Relaxed structures: P4/mmm MnPd(001) on Fm-3m CaS(100)

1 cell of MnPd(001) on 1 of CaS(100), with [1-10] along [011]; the film is strained by +0.0% and +0.0% in the plane and +0.0% along its normal. The learned potential PET-MAD placed the film on the substrate, for up to three pairs of terminations. DFT then relaxed up to 6 Å on each side of the interface, with the rest of the substrate held and the rest of the film rigid, and the same atoms of each slab alone.

The interface (7 Ca, 8 Mn, 8 Pd and 7 S atoms), relaxed in r2SCAN+rVV10:
30
Lattice="4.0193 0 0 0 4.0193 0 0 0 46.08" pbc="T T F"
S 2.013 2.008 7.087
Ca 0.003 4.017 7.168
Ca 2.012 2.009 9.927
S 0.001 4.019 9.961
Ca 0 0 12.784
S 2.01 2.01 12.784
S 0 0 15.626
Ca 2.01 2.01 15.626
Ca 0 0 18.468
S 2.01 2.01 18.468
Ca 2.009 2.009 21.314
S 4.018 4.019 21.301
Ca 4.018 4.018 24.106
S 2.007 2.009 24.19
Mn 2.023 0.002 26.964
Mn 0.015 2.012 26.964
Pd 0.015 0.002 28.73
Pd 2.026 2.012 28.774
Mn 2.025 0.002 30.603
Mn 0.015 2.012 30.603
Pd 0.015 0.002 32.417
Pd 2.025 2.012 32.417
Mn 2.025 0.002 34.216
Mn 0.015 2.012 34.216
Pd 0.015 0.002 36.016
Pd 2.025 2.012 36.016
Mn 2.025 0.002 37.815
Mn 0.015 2.012 37.815
Pd 0.015 0.002 39.615
Pd 2.025 2.012 39.615

The strained slab of P4/mmm MnPd(001) alone (8 Mn and 8 Pd atoms), relaxed in r2SCAN+rVV10:
16
Lattice="4.0193 0 0 0 4.0193 0 0 0 25.6" pbc="T T F"
Mn 2.039 0.011 6.465
Mn 0.03 2.02 6.465
Pd 0.03 0.011 8.257
Pd 2.039 2.02 8.257
Mn 2.039 0.011 10.095
Mn 0.03 2.02 10.095
Pd 0.03 0.011 11.9
Pd 2.039 2.02 11.9
Mn 2.039 0.011 13.7
Mn 0.03 2.02 13.7
Pd 0.03 0.011 15.499
Pd 2.039 2.02 15.499
Mn 2.039 0.011 17.299
Mn 0.03 2.02 17.299
Pd 0.03 0.011 19.098
Pd 2.039 2.02 19.098

The interface (7 Ca, 8 Mn, 8 Pd and 7 S atoms), relaxed in r2SCAN+rVV10:
30
Lattice="4.0193 0 0 0 4.0193 0 0 0 46.08" pbc="T T F"
S 2.013 2.008 6.968
Ca 0.003 4.017 7.049
Ca 2.012 2.009 9.808
S 0.001 4.019 9.842
Ca 0 0 12.665
S 2.01 2.01 12.665
S 0 0 15.507
Ca 2.01 2.01 15.507
Ca 0 0 18.349
S 2.01 2.01 18.349
S 0.009 0.004 21.194
Ca 2.019 2.014 21.208
Ca 4.005 4.013 24.017
S 2.035 2.023 24.102
Pd 3.437 1.707 26.502
Pd 1.48 3.687 26.546
Mn 1.433 1.677 28.225
Mn 3.493 3.716 28.245
Pd 3.467 1.697 30.098
Pd 1.47 3.699 30.099
Mn 1.464 1.693 31.878
Mn 3.474 3.703 31.878
Pd 3.474 1.693 33.677
Pd 1.464 3.703 33.677
Mn 1.464 1.693 35.477
Mn 3.474 3.703 35.477
Pd 3.474 1.693 37.276
Pd 1.464 3.703 37.276
Mn 1.464 1.693 39.075
Mn 3.474 3.703 39.075

The strained slab of P4/mmm MnPd(001) alone (8 Mn and 8 Pd atoms), relaxed in r2SCAN+rVV10:
16
Lattice="4.0193 0 0 0 4.0193 0 0 0 25.6" pbc="T T F"
Pd 3.481 1.696 6.594
Pd 1.471 3.706 6.594
Mn 1.471 1.696 8.251
Mn 3.481 3.706 8.251
Pd 3.481 1.696 10.131
Pd 1.471 3.706 10.131
Mn 1.471 1.696 11.9
Mn 3.481 3.706 11.9
Pd 3.481 1.696 13.7
Pd 1.471 3.706 13.7
Mn 1.471 1.696 15.499
Mn 3.481 3.706 15.499
Pd 3.481 1.696 17.299
Pd 1.471 3.706 17.299
Mn 1.471 1.696 19.098
Mn 3.481 3.706 19.098
